Relaxed crystal structures

Al12O17 (P63/mmc), relaxed in HSE06:
{"group": "P6_3/mmc", "cell": {"a": 5.591, "c": 22.737}, "sites": [["Al", "2d", "2/3", "1/3", 0.25], ["Al", "12k", 0.8327, 0.6654, 0.1057], ["Al", "4f", "1/3", "2/3", 0.0247], ["Al", "4f", "1/3", "2/3", 0.1755], ["Al", "2a", 0, 0, 0], ["O", "12k", 0.1571, 0.3142, 0.0493], ["O", "12k", 0.5022, 0.0044, 0.1444], ["O", "4f", "2/3", "1/3", 0.055], ["O", "4e", 0, 0, 0.14], ["O", "2c", "1/3", "2/3", 0.25]]}

Al12O17 (Cmcm), relaxed in HSE06:
{"group": "Cmcm", "cell": {"a": 5.588, "b": 9.71, "c": 22.699}, "sites": [["Al", "4c", 0, 0.5773, 0.25], ["Al", "8f", 0, 0.8332, 0.1069], ["Al", "16h", 0.2497, 0.5848, 0.1054], ["Al", "8f", 0, 0.3337, 0.0248], ["Al", "8f", 0, 0.3323, 0.1746], ["Al", "4a", 0, 0, 0], ["O", "8f", 0, 0.1573, 0.0488], ["O", "16h", 0.2363, 0.9224, 0.0495], ["O", "8f", 0, 0.5029, 0.1449], ["O", "16h", 0.75, 0.7497, 0.1439], ["O", "8f", 0, 0.6671, 0.0553], ["O", "8f", 0, 0.0011, 0.1402], ["O", "4c", 0, 0.3783, 0.25]]}

LaAl25O38 (P-6m2), relaxed in HSE06:
{"group": "P-6m2", "cell": {"a": 5.575, "c": 21.883}, "sites": [["Al", "1e", "2/3", "1/3", 0], ["La", "1d", "1/3", "2/3", 0.5], ["Al", "1a", 0, 0, 0], ["Al", "1b", 0, 0, 0.5], ["Al", "2h", "1/3", "2/3", 0.0583], ["Al", "6n", 0.8314, 0.1686, 0.141], ["Al", "2h", "1/3", "2/3", 0.2184], ["Al", "2g", 0, 0, 0.2506], ["Al", "2i", "2/3", "1/3", 0.2777], ["Al", "6n", 0.1681, 0.8319, 0.3584], ["Al", "2i", "2/3", "1/3", 0.4399], ["O", "3j", 0.1821, 0.8179, 0], ["O", "2g", 0, 0, 0.1034], ["O", "6n", 0.4966, 0.5034, 0.1069], ["O", "2i", "2/3", "1/3", 0.1978], ["O", "6n", 0.1537, 0.8463, 0.2023], ["O", "6n", 0.844, 0.156, 0.3062], ["O", "2h", "1/3", "2/3", 0.3069], ["O", "6n", 0.4937, 0.5063, 0.4024], ["O", "2g", 0, 0, 0.4025], ["O", "3k", 0.8181, 0.1819, 0.5]]}

KAl23O34 (Amm2), relaxed in HSE06:
{"group": "Amm2", "cell": {"a": 22.718, "b": 5.59, "c": 9.697}, "sites": [["Al", "2a", 0, 0, 0.5773], ["K", "2b", 0.5, 0, 0.333], ["Al", "4c", 0.143, 0, 0.8328], ["Al", "8f", 0.1445, 0.2498, 0.5845], ["Al", "4c", 0.2251, 0, 0.3335], ["Al", "4c", 0.0753, 0, 0.3319], ["Al", "4c", 0.2499, 0, -0.0004], ["Al", "4c", 0.3556, 0, 0.167], ["Al", "8f", 0.3557, 0.7512, 0.4159], ["Al", "4c", 0.2746, 0, 0.6665], ["Al", "4c", 0.4251, 0, 0.6663], ["O", "2a", 0, 0, 0.3779], ["O", "4c", 0.201, 0, 0.157], ["O", "8f", 0.2005, 0.2361, 0.9221], ["O", "4c", 0.1051, 0, 0.5026], ["O", "8f", 0.1061, 0.75, 0.7494], ["O", "4c", 0.1947, 0, 0.6669], ["O", "4c", 0.1097, 0, 0.0008], ["O", "2b", 0.5, 0, 0.6664], ["O", "4c", 0.2991, 0, 0.8427], ["O", "8f", 0.2992, 0.7643, 0.0782], ["O", "4c", 0.3945, 0, 0.4974], ["O", "8f", 0.3944, 0.2467, 0.2508], ["O", "4c", 0.3049, 0, 0.3331], ["O", "4c", 0.3901, 0, -0.0003]]}

Al10Si15O44 (P1), relaxed in HSE06:
{"group": "P1", "cell": {"a": 10.621, "b": 10.422, "c": 11.355, "alpha": 86.95, "beta": 102.12, "gamma": 120.56}, "sites": [["Al", "1a", 0, 0, 0], ["Al", "1a", 0.6524, 0.237, 0.1767], ["Al", "1a", 0.0578, 0.1231, 0.4352], ["Al", "1a", 0.5562, 0.114, 0.4313], ["Al", "1a", 0.0518, 0.6164, 0.4352], ["Al", "1a", 0.5581, 0.6195, 0.4347], ["Al", "1a", 0.3746, 0.246, 0.4364], ["Al", "1a", 0.8611, 0.2439, 0.4306], ["Al", "1a", 0.3658, 0.7412, 0.4348], ["Al", "1a", 0.8721, 0.7496, 0.4334], ["Si", "1a", 0.3312, 0.0798, 0.1854], ["Si", "1a", 0.8357, 0.0976, 0.1849], ["Si", "1a", 0.3391, 0.5925, 0.1861], ["Si", "1a", 0.8317, 0.5924, 0.1855], ["Si", "1a", 0.1645, 0.2412, 0.1919], ["Si", "1a", 0.1523, 0.7275, 0.1874], ["Si", "1a", 0.6629, 0.7446, 0.1881], ["Si", "1a", 0.0875, 0.2735, 0.6819], ["Si", "1a", 0.5918, 0.2738, 0.6802], ["Si", "1a", 0.0912, 0.7776, 0.6823], ["Si", "1a", 0.5871, 0.7703, 0.6827], ["Si", "1a", 0.2688, 0.1307, 0.6822], ["Si", "1a", 0.7646, 0.1226, 0.6827], ["Si", "1a", 0.2637, 0.6261, 0.6829], ["Si", "1a", 0.7675, 0.6275, 0.6807], ["O", "1a", -0.0369, -0.0637, 0.4304], ["O", "1a", 0.4532, -0.0725, 0.4337], ["O", "1a", -0.044, 0.4313, 0.4446], ["O", "1a", 0.4661, 0.4328, 0.4361], ["O", "1a", 0.3946, 0.14, 0.3271], ["O", "1a", 0.91, 0.1533, 0.3269], ["O", "1a", 0.3989, 0.6388, 0.3303], ["O", "1a", 0.9018, 0.6459, 0.3301], ["O", "1a", 0.187, 0.2139, 0.3329], ["O", "1a", 0.6799, 0.1974, 0.3308], ["O", "1a", 0.1774, 0.6959, 0.3302], ["O", "1a", 0.683, 0.7105, 0.3306], ["O", "1a", 0.0256, 0.2234, 0.5387], ["O", "1a", 0.5274, 0.2203, 0.5366], ["O", "1a", 0.0293, 0.7287, 0.5383], ["O", "1a", 0.5255, 0.7223, 0.5383], ["O", "1a", 0.2449, 0.1585, 0.5382], ["O", "1a", 0.7412, 0.1472, 0.5393], ["O", "1a", 0.241, 0.6534, 0.5391], ["O", "1a", 0.746, 0.6606, 0.5377], ["O", "1a", 0.2135, -0.0978, 0.1677], ["O", "1a", 0.7291, -0.0809, 0.1664], ["O", "1a", 0.2353, 0.4118, 0.1607], ["O", "1a", 0.7115, 0.4224, 0.1604], ["O", "1a", 0.1952, -0.0439, 0.7066], ["O", "1a", 0.6918, -0.0516, 0.7095], ["O", "1a", 0.1881, 0.4516, 0.7079], ["O", "1a", 0.6979, 0.4524, 0.701], ["O", "1a", -0.0147, 0.1382, 0.1261], ["O", "1a", 0.4614, 0.1294, 0.1172], ["O", "1a", -0.0237, 0.6393, 0.1273], ["O", "1a", 0.485, 0.6521, 0.1286], ["O", "1a", 0.2223, 0.151, 0.1245], ["O", "1a", 0.7581, 0.1829, 0.1175], ["O", "1a", 0.2412, 0.6676, 0.1284], ["O", "1a", 0.7584, 0.6939, 0.1299], ["O", "1a", 0.4467, 0.2181, 0.7385], ["O", "1a", 0.9425, 0.2078, 0.7425], ["O", "1a", 0.4414, 0.7095, 0.7408], ["O", "1a", 0.945, 0.7177, 0.7401], ["O", "1a", 0.1869, 0.1992, 0.7407], ["O", "1a", 0.6848, 0.1944, 0.74], ["O", "1a", 0.1858, 0.6993, 0.7408], ["O", "1a", 0.6822, 0.6916, 0.7395]]}

CaAl24O36 (Amm2), relaxed in HSE06:
{"group": "Amm2", "cell": {"a": 22.261, "b": 5.568, "c": 9.663}, "sites": [["Al", "2a", 0, 0, 0.578], ["Ca", "2b", 0.5, 0, 0.3311], ["Al", "4c", 0.1463, 0, 0.8327], ["Al", "8f", 0.1478, 0.2499, 0.5841], ["Al", "4c", 0.2291, 0, 0.3331], ["Al", "4c", 0.0768, 0, 0.3316], ["Al", "4c", 0.255, 0, -0.0009], ["Al", "4c", 0.3624, 0, 0.1675], ["Al", "8f", 0.3625, 0.7527, 0.415], ["Al", "4c", 0.2821, 0, 0.666], ["Al", "4c", 0.4423, 0, 0.6658], ["Al", "2b", 0.5, 0, -0.0008], ["O", "2a", 0, 0, 0.3779], ["O", "4c", 0.205, 0, 0.1561], ["O", "8f", 0.2045, 0.2355, 0.9219], ["O", "4c", 0.1075, 0, 0.5024], ["O", "8f", 0.1085, 0.7502, 0.749], ["O", "4c", 0.1999, 0, 0.6665], ["O", "4c", 0.1118, 0, 0.0005], ["O", "4c", 0.3061, 0, 0.8439], ["O", "8f", 0.3062, 0.7668, 0.0769], ["O", "4c", 0.4017, 0, 0.4957], ["O", "8f", 0.4015, 0.2451, 0.2509], ["O", "4c", 0.3097, 0, 0.3327], ["O", "4c", 0.4018, 0, -0.0008], ["O", "2b", 0.5, 0, 0.818], ["O", "4e", 0.5, 0.7284, 0.0906]]}

KAl23O34 (Cm), relaxed in HSE06:
{"group": "Cm", "cell": {"a": 9.691, "b": 5.591, "c": 23.651, "beta": 105.66}, "sites": [["Al", "2a", 0.729, 0, 0.236], ["K", "2a", 0.16, 0, 0.7481], ["Al", "2a", -0.0113, 0, -0.0058], ["Al", "2a", -0.0074, 0, 0.4939], ["Al", "2a", 0.8926, 0, 0.1011], ["Al", "2a", 0.8939, 0, 0.5993], ["Al", "2a", 0.0867, 0, 0.8888], ["Al", "2a", 0.0902, 0, 0.3881], ["Al", "4b", 0.6429, 0.2503, 0.0991], ["Al", "4b", 0.6465, 0.2473, 0.5993], ["Al", "4b", 0.3357, 0.2487, 0.8887], ["Al", "4b", 0.3387, 0.2475, 0.3886], ["Al", "2a", 0.3391, 0, 0.019], ["Al", "2a", 0.3427, 0, 0.5191], ["Al", "2a", 0.6391, 0, 0.9694], ["Al", "2a", 0.6428, 0, 0.469], ["Al", "2a", 0.4353, 0, 0.1696], ["Al", "2a", 0.4411, 0, 0.6684], ["Al", "2a", 0.5398, 0, 0.8185], ["Al", "2a", 0.5443, 0, 0.3204], ["O", "2a", 0.5353, 0, 0.2435], ["O", "2a", 0.4909, 0, 0.744], ["O", "2a", 0.1783, 0, 0.0431], ["O", "2a", 0.182, 0, 0.5433], ["O", "2a", 0.7997, 0, 0.9455], ["O", "2a", 0.8036, 0, 0.4454], ["O", "4b", 0.9444, 0.2366, 0.0439], ["O", "4b", 0.9472, 0.2351, 0.5435], ["O", "4b", 0.0349, 0.2356, 0.9452], ["O", "4b", 0.0383, 0.2359, 0.4449], ["O", "2a", 0.5891, 0, 0.14], ["O", "2a", 0.5891, 0, 0.6379], ["O", "2a", 0.3921, 0, 0.8502], ["O", "2a", 0.3951, 0, 0.3491], ["O", "4b", 0.8332, 0.2505, 0.1376], ["O", "4b", 0.8369, 0.2479, 0.6378], ["O", "4b", 0.145, 0.2473, 0.8503], ["O", "4b", 0.1482, 0.2492, 0.3509], ["O", "2a", 0.6922, 0, 0.0495], ["O", "2a", 0.6955, 0, 0.5488], ["O", "2a", 0.2863, 0, 0.9395], ["O", "2a", 0.2904, 0, 0.4392], ["O", "2a", 0.0825, 0, 0.1341], ["O", "2a", 0.0853, 0, 0.6343], ["O", "2a", 0.8967, 0, 0.8546], ["O", "2a", 0.8997, 0, 0.3549]]}

KAl23O34 (Amm2), relaxed in HSE06:
{"group": "Amm2", "cell": {"a": 21.586, "b": 5.571, "c": 9.747}, "sites": [["K", "2a", 0, 0, 0.6664], ["Al", "4c", 0.1409, 0, 0.8337], ["Al", "8f", 0.1408, 0.2495, 0.584], ["Al", "4c", 0.2233, 0, 0.3322], ["Al", "4c", 0.0638, 0, 0.3343], ["Al", "4c", 0.2509, 0, -0.0007], ["Al", "4c", 0.3607, 0, 0.1688], ["Al", "8f", 0.3617, 0.7509, 0.4115], ["Al", "4c", 0.2809, 0, 0.6661], ["Al", "4c", 0.4361, 0, 0.6505], ["Al", "2b", 0.5, 0, 0.0619], ["O", "4c", 0.1992, 0, 0.1554], ["O", "8f", 0.1991, 0.2347, 0.9215], ["O", "4c", 0.0999, 0, 0.502], ["O", "8f", 0.1002, 0.7518, 0.7496], ["O", "4c", 0.1957, 0, 0.6667], ["O", "4c", 0.1036, 0, 0.0001], ["O", "4c", 0.3038, 0, 0.8465], ["O", "8f", 0.3043, 0.769, 0.0746], ["O", "4c", 0.3987, 0, 0.4901], ["O", "8f", 0.3974, 0.2582, 0.2466], ["O", "4c", 0.3062, 0, 0.3298], ["O", "4c", 0.4081, 0, 0.0009], ["O", "4e", 0.5, 0.7134, 0.1216]]}
